Relaxed structures from a DFT study of randomly placed interstitial O atoms in Al3Zr (I4/mmm); D023 structure, 12.0 per 100 lattice sites

They can include metastable forms, forms that only their symmetry keeps from distorting, and reference structures, such as a clean host or a free molecule. Many lattices were held, and may come from another functional. Learned potentials proposed many of the starting structures, and made any amorphous part.

A periodic cell (156 Al, 25 O and 52 Zr atoms), relaxed in PBEsol with the lattice free:
233
Lattice="-8.2113 -12.3091 0.0029 12.3567 -8.2325 0.0443 0.0421 -0.0321 17.1569" pbc="T T T"
Al 6.209 -12.384 0.037
Al -4.092 -10.22 0.015
Al -2.02 -8.21 0.039
Al -4.108 -6.166 0.048
Al -0.024 -2.035 0.026
Al 4.131 -18.461 0.071
Al 6.206 -16.411 0.074
Al -4.096 -14.361 0.065
Al 0.071 -14.305 0.08
Al 2.127 -12.354 0.058
Al 0.053 -10.295 0.114
Al 4.179 -10.314 0.106
Al 8.205 -10.329 0.086
Al 6.178 -8.254 0.063
Al 10.258 -8.279 0.125
Al 2.098 -8.243 0.069
Al 8.258 -6.161 0.074
Al -2.086 -4.123 0.074
Al -2.006 -16.424 0.174
Al -1.979 -12.296 0.151
Zr 0.143 -16.327 1.983
Zr 4.154 -12.393 2.045
Zr -8.148 -12.287 1.973
Zr -4.206 -12.253 1.955
Zr 8.213 -8.259 2.026
Zr 0.061 -8.225 2.032
Zr 4.086 -8.147 1.994
Zr 0.015 -4.177 1.979
Zr 4.028 -4.164 1.995
Zr 4.125 -16.448 2.055
Zr 8.225 -12.376 2.075
Zr 0.127 -12.313 2.086
Al -6.166 -10.218 2.063
Zr -4.074 -8.225 2.055
Al 2.04 -6.167 2.1
Al 2.043 -2.083 2.128
Al 2.054 -18.492 2.178
Al -2.052 -14.361 2.202
Al 2.148 -14.359 2.173
Al 6.189 -14.418 2.175
Al -1.99 -10.269 2.188
Al 2.125 -10.288 2.224
Al 10.296 -10.314 2.18
Al -2.041 -6.19 2.15
Al 6.125 -10.268 2.269
Al 6.227 -6.11 2.251
O -3.048 -13.346 3.443
O 7.251 -5.045 3.531
O 11.226 -9.431 3.576
O 5.103 -9.207 3.593
Al 10.053 -8.197 4.249
Al 4.381 -18.424 4.278
Al 2.318 -16.558 4.305
Al 6.202 -16.393 4.339
Al -4.252 -14.471 4.295
Al 4.142 -14.401 4.326
Al -0.051 -14.211 4.327
Al 2.073 -12.377 4.348
Al -6.148 -12.289 4.27
Al -1.823 -12.295 4.316
Al 5.958 -12.238 4.324
Al 0.033 -10.316 4.346
Al -4.265 -10.15 4.269
Al 8.047 -10.117 4.309
Al 1.874 -8.371 4.322
Al -1.932 -8.282 4.319
Al -3.924 -6.386 4.31
Al 0.058 -6.264 4.298
Al 4.239 -5.94 4.307
Al -1.82 -4.328 4.285
Al 2.06 -4.199 4.268
Al 0.206 -2.24 4.266
Al -2.153 -16.24 4.402
Al 3.96 -10.423 4.405
Al 6.3 -8.048 4.403
Al 8.298 -6.23 4.45
O 0.93 -15.588 5.03
O 7.35 -13.248 4.992
O 9.239 -11.38 4.964
O 3.264 -7.355 4.983
O 3.212 -19.622 5.076
O -3.15 -11.36 5.12
Al 4.128 -16.464 6.45
Al -8.182 -12.308 6.386
Al -4.086 -12.31 6.443
Al 8.286 -12.346 6.361
Al -4.079 -8.224 6.414
Al 4.125 -8.232 6.446
Al 0.014 -4.132 6.422
Al 0.031 -16.438 6.504
Al -0.008 -12.372 6.513
Al 4.154 -12.35 6.492
Al 0.073 -8.25 6.499
Al 8.258 -8.28 6.498
Al 4.127 -4.144 6.479
Zr 2.08 -2.059 6.484
Zr 2.05 -18.5 6.615
Zr 2.089 -14.356 6.6
Zr 6.168 -14.449 6.578
Zr 2.062 -10.354 6.632
Zr 6.143 -10.25 6.641
Zr 10.35 -10.323 6.631
Zr -6.148 -10.198 6.588
Zr -1.953 -10.23 6.635
Zr -1.969 -6.256 6.586
Zr 2.044 -6.156 6.557
Zr -2.038 -14.448 6.693
Zr 6.226 -6.181 6.651
Al 4.158 -18.492 8.538
Al -4.114 -14.396 8.542
Al -6.139 -12.312 8.501
Al 6.21 -12.316 8.526
Al -4.124 -10.262 8.511
Al 10.342 -8.235 8.528
Al 0.022 -6.165 8.534
Al -2.071 -4.106 8.514
Al 2.068 -4.105 8.515
Al 0.053 -2.052 8.487
Al 2.086 -16.446 8.573
Al 6.218 -16.426 8.625
Al 4.129 -14.402 8.566
Al 8.254 -14.389 8.572
Al -2.045 -12.321 8.61
Al 4.156 -10.302 8.566
Al 8.257 -10.316 8.586
Al 6.208 -8.252 8.577
Al -2.019 -8.216 8.612
Al 2.125 -8.232 8.56
Al 4.126 -6.213 8.558
Al 8.264 -6.174 8.63
Al 6.205 -4.159 8.623
Al 0.052 -14.415 8.654
Al 2.072 -12.371 8.653
Al 0.022 -10.29 8.688
Zr 2.173 -18.538 10.513
Zr 6.154 -14.296 10.509
Zr -6.18 -10.299 10.488
Zr 2.195 -10.286 10.533
Zr -2.223 -10.233 10.55
Zr 10.414 -10.197 10.517
Zr 6.233 -6.24 10.509
Zr -2.016 -6.124 10.466
Zr 2.024 -6.137 10.493
Zr 2.077 -2.046 10.471
Al 4.179 -20.531 10.636
Zr 2.182 -14.503 10.624
Zr -2.111 -14.419 10.551
Al -4.105 -12.326 10.64
Zr 6.139 -10.262 10.597
Al -0.002 -4.066 10.579
Al 4.198 -16.479 10.704
Al 0.047 -12.372 10.685
Al 4.122 -12.334 10.731
Al 8.269 -12.321 10.709
Al 0.025 -8.251 10.718
Al 8.287 -8.259 10.715
Al 4.133 -8.197 10.707
Al -4.143 -8.138 10.729
Al 4.148 -4.174 10.702
Al 0.032 -16.484 10.828
O -0.96 -13.228 12.018
O 9.281 -11.356 11.988
O 0.925 -11.324 11.977
O 7.186 -15.367 12.098
O -0.922 -9.231 12.059
O 3.192 -7.226 12.067
O 7.235 -5.223 12.176
Al -6.18 -12.314 12.565
Al -0.047 -6.084 12.583
Al 1.994 -4.01 12.619
Al 2.251 -16.538 12.79
Al -4.034 -14.323 12.774
Al -4.127 -10.163 12.842
Al -0.035 -2.101 12.802
Al 4.105 -18.541 12.853
Al 4.013 -14.563 12.92
Al 0.18 -14.412 12.933
Al 2.159 -12.452 12.913
Al 6.345 -12.119 12.876
Al 4.157 -10.353 12.903
Al 6.292 -8.45 12.887
Al 10.386 -8.259 12.856
Al -2.194 -8.134 12.879
Al 8.354 -6.498 12.883
Al 4.168 -5.922 12.911
Al -1.981 -4.201 12.933
Al 6.136 -16.64 12.969
Al -2.022 -16.236 12.984
Al -2.135 -12.229 13.019
Al 8.278 -10.174 12.969
Al 2.172 -8.46 13.002
Al -3.945 -6.076 12.959
Al 0.051 -10.299 13.191
O 5.388 -13.531 13.582
O 5.3 -7.128 13.705
O 1.137 -5.245 13.744
O 1.072 -17.509 13.81
O -5.188 -11.396 13.786
O -0.886 -7.138 13.798
O 3.006 -3.045 13.825
O 1.167 -1.026 13.811
Al 2.06 -18.455 15.123
Al 2.155 -14.424 15.054
Al 6.254 -14.422 15.054
Al -6.091 -10.327 15.077
Al -2.009 -10.265 15.116
Al 6.25 -10.342 15.078
Al 10.327 -10.295 15.113
Al -1.977 -6.259 15.121
Al 6.27 -6.266 15.11
Al 2.165 -6.152 15.063
Al 2.064 -2.056 15.117
Zr 4.247 -16.531 15.2
Al -1.972 -14.345 15.157
Zr 4.176 -12.361 15.17
Zr 8.349 -12.38 15.237
Al 2.172 -10.365 15.194
Zr 8.311 -8.342 15.248
Zr -4.076 -8.228 15.223
Zr -0.1 -4.089 15.2
Zr -0.007 -16.342 15.3
Zr -3.908 -12.334 15.301
Zr 0.07 -12.336 15.293
Zr 0.182 -8.359 15.269
Zr 4.177 -8.331 15.254
Zr 12.221 -8.175 15.258
Zr 4.326 -4.128 15.265
Al 2.169 -16.432 17.147
Al -6.144 -12.337 17.088
Al 0.064 -6.211 17.132
Al 2.084 -4.13 17.096
Al 4.227 -14.43 17.168
Al 4.209 -6.195 17.16

A periodic cell (156 Al, 25 O and 52 Zr atoms), relaxed in PBEsol with the lattice free:
233
Lattice="10.2705 2.0854 8.5745 2.0668 14.4027 -8.5443 -10.2824 10.3225 8.6125" pbc="T T T"
Zr 2.012 14.351 -6.595
Al 0.003 16.506 -6.411
Al 4.076 14.128 -4.34
Al 0.116 14.249 -4.305
Al 1.972 16.542 -4.319
Al 2.033 12.274 -4.249
Al -2.119 16.678 -4.243
O -1.114 15.36 -3.471
O 1.118 7.245 -3.386
O 3.119 15.406 -3.405
Al 2.058 14.425 -2.154
Al 2.069 6.224 -2.089
Al 2.043 10.273 -2.072
Al -2.04 14.411 -2.119
Al -2.143 18.521 -2.103
Al 2.099 18.554 -2.089
Zr 4.178 8.285 -1.957
Al 6.134 14.4 -2.023
Zr -0.013 16.603 -1.974
Zr -0.07 8.3 -1.922
Zr 0.022 12.297 -1.946
Zr 4.054 12.272 -1.893
Zr 4.255 16.59 -1.943
Zr 8.184 16.572 -1.862
Zr -4.038 20.709 -1.917
Al 8.228 14.381 -0.05
Al 4.095 14.461 -0.061
Al 0.014 2.07 -0.005
Al 2.085 4.142 0.005
Al 0.013 6.191 0.037
Al 4.134 6.19 0.006
Al 2.073 8.222 -0.003
Al 2.044 12.317 0.036
Al -2.066 12.37 0.032
Al -0.021 14.449 -0.037
Al -2.098 16.485 -0.02
Al 2.059 16.497 -0.023
Al 10.292 16.469 -0.012
Al -4.131 18.545 -0.007
Al -0.018 18.581 0.026
Al -6.173 20.605 0.044
Al -2.05 8.238 0.059
Al 6.153 8.233 0.078
Al 0.006 10.313 0.058
Al 4.146 10.291 0.107
Al 6.174 12.351 0.054
Al -4.084 14.411 0.072
Al 6.208 16.53 0.094
Al 4.128 18.575 0.056
Al -2.046 20.621 0.071
Al -4.15 22.668 0.098
Zr -0.004 8.232 1.924
Zr -0.065 16.542 1.906
Zr 4.134 16.502 1.919
Zr 0.089 4.077 1.997
Zr 4.065 4.171 2.023
Zr -0.017 12.378 1.966
Zr 8.291 12.377 1.992
Zr 4.123 12.547 1.959
Zr 8.312 16.376 1.953
Zr -4.111 16.568 2.044
Zr -4.058 20.527 2.008
Zr -8.304 20.554 2.035
Zr 4.088 20.601 2.006
Al 2.04 2.035 2.066
Al 2.026 6.199 2.14
Zr -3.974 8.215 2.061
Zr 4.075 8.178 2.055
Al 2.073 10.266 2.123
Zr -4.142 12.323 2.055
Al -2.079 14.447 2.131
Al 10.297 14.378 2.116
Al 2.024 14.47 2.084
Al -2.046 18.536 2.142
Al -6.165 18.585 2.137
Al 2.073 18.569 2.108
Zr -0.019 20.545 2.059
Al -6.221 22.61 2.107
Al -2.024 6.152 2.176
Al 6.173 6.17 2.194
Al -2.019 10.305 2.178
Al 6.177 10.3 2.178
Al 6.216 14.437 2.172
Al -6.143 14.467 2.168
Al 6.188 18.54 2.175
Al -2.086 22.623 2.207
O 5.187 11.307 3.428
O 1.079 15.437 3.44
O 7.161 17.514 3.437
O -5.287 21.638 3.425
O 5.21 2.88 3.455
O -1.052 5.243 3.528
O 1.159 11.214 3.487
O -2.981 13.565 3.572
Al -2.098 24.677 4.008
Al 2.236 16.672 4.09
Al 3.845 1.932 4.216
Al -8.083 18.627 4.213
Al 2.112 4.111 4.304
Al 6.184 4.195 4.279
Al -4.151 6.16 4.296
Al 4.149 6.176 4.337
Al 8.371 6.363 4.266
Al 2.201 8.061 4.296
Al 6.246 8.236 4.348
Al 10.283 8.193 4.254
Al -2.227 8.375 4.341
Al -0.187 10.266 4.308
Al 8.235 10.325 4.328
Al -4.143 10.35 4.343
Al -6.13 12.365 4.316
Al 6.366 12.414 4.349
Al 10.247 12.38 4.312
Al 2.141 12.526 4.312
Al -0.001 14.197 4.259
Al 4.243 14.449 4.255
Al 8.296 14.378 4.301
Al -8.11 14.631 4.335
Al -4.324 14.601 4.322
Al -6.167 16.609 4.309
Al -2.215 16.699 4.327
Al 4.155 18.63 4.32
Al 6.186 20.538 4.254
Al -2.136 20.573 4.349
Al 2.059 20.589 4.3
Al -0.106 22.45 4.276
Al 3.911 22.733 4.284
Al -2.211 4.096 4.368
Al 0.29 6.149 4.386
Al -5.936 8.194 4.413
Al 4.263 10.014 4.356
Al -2.02 12.203 4.351
Al 6.047 16.419 4.404
Al -4.176 18.59 4.352
Al -0.139 18.681 4.394
Al -6.343 20.547 4.45
Al -4.13 22.699 4.394
O 3.209 11.288 5.135
O -1.015 15.473 5.092
O 0.833 23.812 5.139
O 7.307 5.251 5.243
O -0.946 7.301 5.156
O 1.024 9.201 5.181
O 0.991 17.377 5.208
O 5.062 21.633 5.212
O 3.039 15.546 5.252
O -3.034 23.892 5.349
Al 4.188 4.191 6.451
Al 8.242 4.179 6.485
Al 0.008 8.245 6.49
Al -4.073 8.319 6.53
Al 4.112 8.273 6.543
Al 8.272 8.255 6.462
Al 4.175 12.318 6.473
Al -8.19 12.428 6.537
Al -4.179 12.402 6.52
Al -0.025 12.385 6.523
Al 8.227 12.392 6.513
Al -4.123 16.523 6.467
Al -0.111 16.527 6.466
Al 4.09 16.472 6.54
Al -4.158 20.631 6.514
Al -0.018 20.588 6.476
Al 4.133 20.672 6.529
Al -0.029 24.797 6.501
Zr 2.153 6.123 6.639
Zr -2.168 6.163 6.617
Zr -2.135 10.432 6.621
Zr 6.223 14.415 6.572
Zr -6.184 14.466 6.577
Zr 2.108 18.696 6.627
Zr 2.003 22.638 6.647
Zr 6.121 6.309 6.685
Zr 10.292 6.277 6.699
Zr -6.119 10.306 6.669
Zr 6.277 10.27 6.667
Zr 2.078 14.3 6.746
Zr -2.149 14.381 6.686
Zr 6.075 18.523 6.679
Zr -2.146 18.633 6.676
Zr -2.096 22.5 6.693
Zr 2.085 10.315 6.763
Al -0.022 6.195 8.547
Al 6.171 4.199 8.639
Al 4.098 6.236 8.648
Al 8.224 6.23 8.636
Al -2.064 8.236 8.56
Al 2.007 8.208 8.589
Al -8.233 10.337 8.577
Al -4.14 10.308 8.631
Al -0.059 10.268 8.576
Al -6.15 12.398 8.642
Al -2.088 12.378 8.647
Al 6.23 12.363 8.62
Al -0.025 14.473 8.606
Al 4.174 14.458 8.558
Al -2.1 16.509 8.602
Al 2.041 16.536 8.553
Al -0.003 18.564 8.596
Al 4.118 18.587 8.629
Al 2.018 20.65 8.635
Al -0.014 22.658 8.6
Al 2.019 24.714 8.597
Al 6.174 8.289 8.662
Al 4.158 10.305 8.683
Al 2.108 12.314 8.687
Al -4.161 14.426 8.661
Al -2.065 20.581 8.713
Zr -2.069 10.279 10.531
Zr 2.142 14.448 10.487
Zr 6.105 6.261 10.592
Zr 1.913 10.219 10.604
Zr -6.26 10.301 10.57
Zr -2.051 14.441 10.575
Zr 2.109 18.638 10.557
Al -0.07 8.176 10.687
Al 4.142 12.345 10.671
Al -4.121 12.36 10.673
Al 0.036 16.522 10.665
Zr -2.043 18.54 10.674
Al 4.095 8.298 10.796
Al -0.01 12.391 10.773
Al -0.015 20.611 10.778
O 3.254 11.318 11.94
O 1.036 15.574 11.972
Al 0.044 10.512 12.884
Al -2.004 12.498 12.861
Al 2.184 12.474 12.896
Al -0.217 14.61 12.906
O -3.204 11.296 13.741
O 1.083 13.667 13.762
Al 2.021 10.361 14.95
Zr 0.005 12.444 15.225

A periodic cell (156 Al, 25 O and 52 Zr atoms), relaxed in PBEsol with the lattice free:
233
Lattice="-12.3333 4.1093 -0.0514 -4.1174 -16.4556 -0.0353 0.0798 0.0185 17.1801" pbc="T T T"
Al -10.294 -12.391 -0.02
Al -8.22 -10.303 -0.041
Al -4.15 -10.277 0.029
Al -14.41 -8.246 -0.047
Al -6.187 -8.17 0.006
Al -12.347 -6.181 -0.035
Al -8.225 -6.15 -0.019
Al -4.12 -6.172 -0.025
Al -10.255 -4.096 -0.004
Al -2.044 -4.143 0
Al -12.311 -1.99 -0.027
Zr -12.525 -12.353 1.846
Zr -12.376 -4.073 1.798
Zr -4.126 0.002 1.814
Zr -8.065 -12.366 1.917
Zr -4.215 -12.406 1.936
Zr -12.26 -8.332 1.886
Zr -8.272 -8.207 1.924
Zr -4.122 -8.141 1.936
Zr -8.213 -4.036 1.894
Zr -8.339 -0.1 1.875
Zr -12.311 4.099 1.868
Al -6.155 -14.473 2.034
Al -14.426 -10.262 2.016
Al -10.285 -10.338 1.958
Al -14.363 -6.179 2.033
Zr -4.165 -4.147 1.981
Al -6.19 -2.046 2.038
Zr -12.387 0.059 1.951
Al -10.325 2.015 2.04
Al -6.198 -6.134 2.09
Al -10.353 -2.073 2.126
Al -6.215 1.974 2.093
Al -6.154 -10.209 2.174
Al -10.282 -6.141 2.157
Al -2.08 -6.117 2.187
Al -2.103 -2.04 2.161
O -11.206 -13.421 3.339
O -9.392 -11.278 3.312
O -3.009 -11.217 3.381
O -13.462 -5.107 3.373
O -7.086 -7.086 3.456
O -11.372 -3.087 3.454
O -3.104 -0.981 3.467
O -5.157 1.022 3.475
Al -14.378 -12.487 4.138
Al -12.445 -10.273 4.131
Al -10.162 -8.394 4.146
Al -8.415 1.926 4.127
Al -4.256 -14.277 4.194
Al -6.145 -3.936 4.183
Al -8.288 -2.081 4.232
Al -6.275 -0.245 4.192
Al -12.327 2.039 4.245
Al -8.012 -14.315 4.262
Al -6.145 -12.282 4.252
Al -8.127 -10.2 4.264
Al -4.176 -10.15 4.322
Al -14.221 -8.248 4.284
Al -5.978 -8.245 4.343
Al -12.343 -6.27 4.273
Al -8.432 -6.146 4.256
Al -4.068 -6.065 4.281
Al -2.067 -4.054 4.29
Al -12.435 -1.853 4.323
Al -10.318 -0.024 4.256
Al -10.06 -12.521 4.43
Al -2.246 -8.073 4.351
Al -10.171 -4.129 4.372
Al -4.128 -2.203 4.389
Al -1.866 0.046 4.369
O -11.325 -11.414 5.103
O -15.499 -11.348 5.053
O -11.255 -7.416 5.24
O -7.211 -5.091 5.155
O -7.183 1.026 5.169
Al -12.357 -12.361 6.369
Al -8.127 -12.335 6.446
Al -4.121 -12.329 6.383
Al -12.323 -4.088 6.403
Al -4.063 -4.1 6.449
Al -12.293 0.001 6.448
Al -8.161 0.029 6.446
Al -12.274 4.096 6.414
Zr -6.197 -14.418 6.546
Zr -14.374 -10.159 6.526
Zr -6.127 -10.231 6.526
Al -12.326 -8.21 6.529
Al -8.218 -8.189 6.455
Al -4.062 -8.209 6.539
Al -8.146 -4.065 6.452
Al -4.022 -0.043 6.498
Zr -10.158 -10.302 6.628
Zr -6.051 -6.201 6.637
Zr -14.413 -6.133 6.615
Zr -10.262 -6.064 6.601
Zr -2.011 -6.15 6.569
Zr -1.982 -2.079 6.621
Zr -10.228 -2.003 6.593
Zr -6.057 -2.027 6.566
Zr -10.288 2.004 6.555
Zr -10.082 -14.427 6.659
Al -14.401 -12.339 8.423
Al -4.091 -14.405 8.495
Al -10.205 -12.356 8.476
Al -6.105 -12.349 8.535
Al -12.292 -10.29 8.501
Al -12.324 -6.135 8.545
Al -6.108 -4.082 8.506
Al -8.16 -2.016 8.536
Al -8.159 2.03 8.467
Al -8.108 -14.413 8.63
Al -8.121 -10.287 8.574
Al -4.113 -10.284 8.562
Al -14.389 -8.193 8.558
Al -10.196 -8.191 8.581
Al -6.115 -8.236 8.621
Al -8.206 -6.094 8.554
Al -4.063 -6.145 8.617
Al -14.321 -4.063 8.563
Al -10.286 -4.051 8.574
Al -2.022 -4.084 8.581
Al -4.052 -2.06 8.588
Al -12.29 -2.027 8.569
Al -10.243 0.017 8.579
Al -6.08 -0.01 8.593
Al -1.989 -0.001 8.605
Al -12.287 2.025 8.585
Zr -10.294 -14.302 10.449
Zr -10.187 -10.409 10.423
Zr -14.385 -10.345 10.429
Zr -6.104 -10.391 10.534
Zr -14.431 -6.159 10.475
Zr -10.16 -2.075 10.519
Zr -6.165 -2.102 10.512
Zr -10.111 2.13 10.506
Zr -5.994 -14.377 10.568
Al -12.273 -12.288 10.553
Al -12.307 -8.19 10.624
Zr -10.305 -6.067 10.568
Zr -2.017 -6.086 10.553
Zr -6.204 -6.032 10.561
Zr -2.075 -2.039 10.619
Al -12.281 4.072 10.621
Al -8.118 -12.381 10.718
Al -4.046 -12.326 10.703
Al -8.171 -8.226 10.69
Al -4.06 -8.209 10.657
Al -12.329 -4.056 10.733
Al -8.221 -4.078 10.668
Al -4.076 -4.108 10.706
Al -12.251 0.012 10.681
Al -8.158 -0.019 10.692
Al -4.057 0.021 10.685
O -9.192 -9.21 11.937
O -5.208 -7.416 11.901
O -13.187 -9.226 11.952
O -11.28 0.996 11.964
O -5.013 1.022 11.958
O -13.278 -3.078 12.106
Al -4.099 -14.541 12.807
Al -14.376 -12.367 12.77
Al -10.209 -12.368 12.805
Al -6.052 -12.335 12.839
Al -12.228 -10.551 12.799
Al -8.081 -10.421 12.823
Al -2.286 -8.271 12.842
Al -14.271 -7.969 12.797
Al -12.213 -6.179 12.796
Al -6.289 -4.184 12.805
Al -10.138 -4.073 12.842
Al -1.814 -3.916 12.832
Al -8.163 -2.119 12.842
Al -3.914 -1.896 12.842
Al -6.059 -0.242 12.813
Al -10.064 -0.097 12.845
Al -12.345 2.24 12.828
Al -8.203 2.231 12.807
Al -7.989 -14.318 12.867
Al -4.135 -10.312 12.872
Al -10.163 -7.957 12.861
Al -4.161 -6.232 12.854
Al -8.181 -6.142 12.884
Al -12.066 -1.929 12.898
Al -1.988 0.065 12.884
Al -6.252 -8.457 12.962
O -15.223 -9.309 13.62
O -11.145 -9.298 13.627
O -2.907 -5.141 13.659
O -5.053 -3.109 13.659
O -6.994 1.085 13.653
O -13.359 -5.092 13.759
Al -10.181 2.065 14.94
Al -6.053 -14.386 14.966
Al -14.332 -10.296 14.963
Al -10.215 -10.278 14.978
Al -14.304 -6.154 15.019
Al -10.203 -6.162 15
Al -6.112 -6.127 14.971
Al -10.2 -2.051 15.045
Al -6.057 -2.056 14.962
Al -1.954 -2.067 15.018
Al -6.097 2.06 15
Zr -12.313 -12.319 15.124
Zr -8.176 -12.341 15.078
Al -6.13 -10.28 15.083
Al -2.01 -6.167 15.052
Zr -8.206 -0.056 15.12
Zr -12.216 -0.012 15.13
Zr -12.274 4.038 15.095
Zr -4.081 -12.261 15.158
Zr -12.22 -8.168 15.205
Zr -8.09 -8.169 15.197
Zr -4.141 -8.249 15.213
Zr -8.224 -4.118 15.163
Zr -12.17 -4.039 15.234
Zr -3.924 0.024 15.217
Zr -3.999 -4.101 15.269
Al -14.378 -12.365 17.027
Al -8.141 -14.36 17.091
Al -4.029 -14.401 17.071
Al -6.1 -12.329 17.083
Al -12.267 -10.296 17.067
Al -10.191 -8.209 17.094
Al -2.036 -8.239 17.14
Al -6.116 -4.073 17.111
Al -8.167 -2.061 17.108
Al -10.242 0.036 17.117
Al -6.124 0.039 17.084
Al -12.27 2.052 17.103
Al -8.184 2.053 17.103
Al -4.019 -2.058 17.155
Al -1.932 -0.029 17.155

A periodic cell (156 Al and 52 Zr atoms), relaxed in PBEsol with the lattice free:
208
Lattice="-7.9698 -11.9544 0.0005 11.9547 -7.9695 -0.0005 -0.0008 -0.0002 17.2077" pbc="T T T"
Al 3.984 -17.932 0
Al 1.992 -15.94 0
Al 5.977 -15.94 0
Al -3.985 -13.947 0
Al 0 -13.947 0
Al 3.984 -13.947 0
Al -5.977 -11.955 0
Al -1.992 -11.955 0
Al 1.992 -11.955 0
Al 5.977 -11.955 0
Al -3.985 -9.962 0
Al 0 -9.962 0
Al 3.984 -9.962 0
Al 7.969 -9.962 0
Al -1.992 -7.97 0
Al 1.993 -7.97 0
Al 5.977 -7.97 0
Al 9.962 -7.97 0
Al -3.985 -5.977 0
Al -0.001 -5.977 0
Al 3.985 -5.978 0
Al 7.97 -5.977 -0.001
Al -1.993 -3.985 0
Al 1.993 -3.985 0
Al 5.977 -3.985 0
Al -0.001 -1.993 0
Zr 0.001 -15.939 2.047
Zr 3.985 -15.94 2.047
Zr -3.984 -11.955 2.047
Zr 0.001 -11.955 2.047
Zr 3.985 -11.955 2.047
Zr 7.97 -11.955 2.046
Zr -3.984 -7.97 2.047
Zr 0.001 -7.97 2.047
Zr 3.985 -7.97 2.047
Zr 7.97 -7.97 2.047
Zr 0.001 -3.985 2.047
Zr 3.986 -3.985 2.047
Zr 0.001 0 2.047
Al 1.994 -17.932 2.162
Al -1.991 -13.947 2.162
Al 1.994 -13.947 2.162
Al 5.979 -13.947 2.161
Al -5.976 -9.962 2.162
Al -1.991 -9.962 2.162
Al 1.994 -9.962 2.162
Al 5.979 -9.963 2.162
Al 9.964 -9.963 2.161
Al -1.991 -5.978 2.162
Al 1.994 -5.978 2.162
Al 5.979 -5.977 2.161
Al 1.994 -1.993 2.161
Al 3.984 -17.932 4.302
Al 1.992 -15.939 4.302
Al 5.977 -15.939 4.301
Al -3.986 -13.947 4.302
Al -0.001 -13.947 4.302
Al 3.984 -13.947 4.302
Al -5.978 -11.955 4.302
Al -1.993 -11.955 4.302
Al 1.992 -11.954 4.302
Al 5.976 -11.955 4.302
Al -3.986 -9.962 4.302
Al 0 -9.962 4.302
Al 3.984 -9.962 4.302
Al 7.969 -9.962 4.302
Al -1.993 -7.969 4.302
Al 1.992 -7.97 4.302
Al 5.977 -7.969 4.302
Al 9.961 -7.97 4.301
Al -3.985 -5.977 4.302
Al 0 -5.977 4.302
Al 3.985 -5.977 4.302
Al 7.969 -5.977 4.301
Al -1.993 -3.985 4.302
Al 1.992 -3.985 4.302
Al 5.977 -3.985 4.301
Al -0.001 -1.993 4.302
Al -0.001 -15.939 6.443
Al 3.984 -15.938 6.443
Al -3.986 -11.954 6.443
Al -0.001 -11.954 6.443
Al 3.984 -11.954 6.443
Al 7.969 -11.954 6.443
Al -3.986 -7.969 6.443
Al -0.001 -7.969 6.443
Al 3.984 -7.969 6.443
Al 7.969 -7.969 6.443
Al -0.001 -3.984 6.443
Al 3.984 -3.984 6.444
Al -0.001 0.001 6.443
Zr 1.992 -17.931 6.557
Zr -1.993 -13.946 6.557
Zr 1.992 -13.946 6.557
Zr 5.977 -13.946 6.557
Zr -5.978 -9.962 6.557
Zr -1.993 -9.962 6.557
Zr 1.992 -9.962 6.557
Zr 5.977 -9.962 6.556
Zr 9.961 -9.962 6.556
Zr -1.993 -5.977 6.557
Zr 1.992 -5.977 6.557
Zr 5.977 -5.977 6.556
Zr 1.992 -1.992 6.556
Al 3.985 -17.932 8.604
Al 1.992 -15.939 8.604
Al 5.977 -15.939 8.604
Al -3.985 -13.947 8.604
Al 0 -13.947 8.604
Al 3.985 -13.947 8.604
Al -5.978 -11.955 8.604
Al -1.993 -11.955 8.604
Al 1.992 -11.955 8.604
Al 5.977 -11.955 8.604
Al -3.985 -9.962 8.604
Al 0 -9.962 8.604
Al 3.985 -9.962 8.604
Al 7.97 -9.962 8.604
Al -1.993 -7.97 8.604
Al 1.992 -7.97 8.604
Al 5.977 -7.97 8.604
Al 9.961 -7.97 8.603
Al -3.985 -5.977 8.604
Al 0 -5.978 8.604
Al 3.985 -5.978 8.604
Al 7.97 -5.977 8.603
Al -1.993 -3.985 8.604
Al 1.992 -3.985 8.604
Al 5.977 -3.985 8.603
Al 0 -1.993 8.604
Zr 1.993 -17.932 10.651
Zr -1.992 -13.947 10.651
Zr 1.993 -13.947 10.651
Zr 5.978 -13.947 10.65
Zr -5.977 -9.962 10.651
Zr -1.992 -9.962 10.651
Zr 1.993 -9.962 10.651
Zr 5.978 -9.962 10.651
Zr 9.963 -9.962 10.65
Zr -1.992 -5.978 10.651
Zr 1.993 -5.978 10.651
Zr 5.978 -5.978 10.65
Zr 1.993 -1.993 10.65
Al 0.001 -15.94 10.765
Al 3.986 -15.94 10.766
Al -3.984 -11.955 10.766
Al 0.001 -11.955 10.766
Al 3.986 -11.955 10.766
Al 7.971 -11.955 10.765
Al -3.984 -7.97 10.766
Al 0.001 -7.97 10.766
Al 3.986 -7.97 10.765
Al 7.971 -7.97 10.766
Al 0.001 -3.985 10.766
Al 3.986 -3.985 10.765
Al 0.001 0 10.765
Al 3.984 -17.932 12.905
Al 1.991 -15.94 12.906
Al 5.976 -15.94 12.905
Al -3.986 -13.947 12.906
Al -0.001 -13.947 12.906
Al 3.984 -13.947 12.905
Al -5.978 -11.955 12.906
Al -1.993 -11.955 12.906
Al 1.991 -11.955 12.906
Al 5.976 -11.955 12.906
Al -3.986 -9.962 12.906
Al -0.001 -9.962 12.906
Al 3.984 -9.962 12.906
Al 7.969 -9.962 12.905
Al -1.993 -7.97 12.906
Al 1.992 -7.97 12.906
Al 5.976 -7.97 12.906
Al 9.961 -7.97 12.905
Al -3.986 -5.977 12.906
Al -0.001 -5.977 12.906
Al 3.984 -5.978 12.905
Al 7.969 -5.977 12.905
Al -1.993 -3.985 12.906
Al 1.992 -3.985 12.906
Al 5.976 -3.985 12.905
Al -0.001 -1.992 12.906
Al 1.991 -17.931 15.047
Al -1.994 -13.947 15.047
Al 1.991 -13.947 15.047
Al 5.976 -13.946 15.047
Al -5.979 -9.962 15.047
Al -1.994 -9.962 15.047
Al 1.991 -9.962 15.047
Al 5.976 -9.962 15.047
Al 9.961 -9.962 15.047
Al -1.994 -5.977 15.047
Al 1.991 -5.977 15.047
Al 5.976 -5.977 15.047
Al 1.991 -1.992 15.047
Zr -0.001 -15.939 15.161
Zr 3.984 -15.939 15.16
Zr -3.986 -11.954 15.161
Zr -0.001 -11.954 15.161
Zr 3.984 -11.954 15.16
Zr 7.968 -11.954 15.16
Zr -3.986 -7.969 15.161
Zr -0.001 -7.97 15.161
Zr 3.984 -7.97 15.16
Zr 7.968 -7.97 15.16
Zr -0.001 -3.985 15.161
Zr 3.984 -3.985 15.16
Zr -0.001 0 15.161
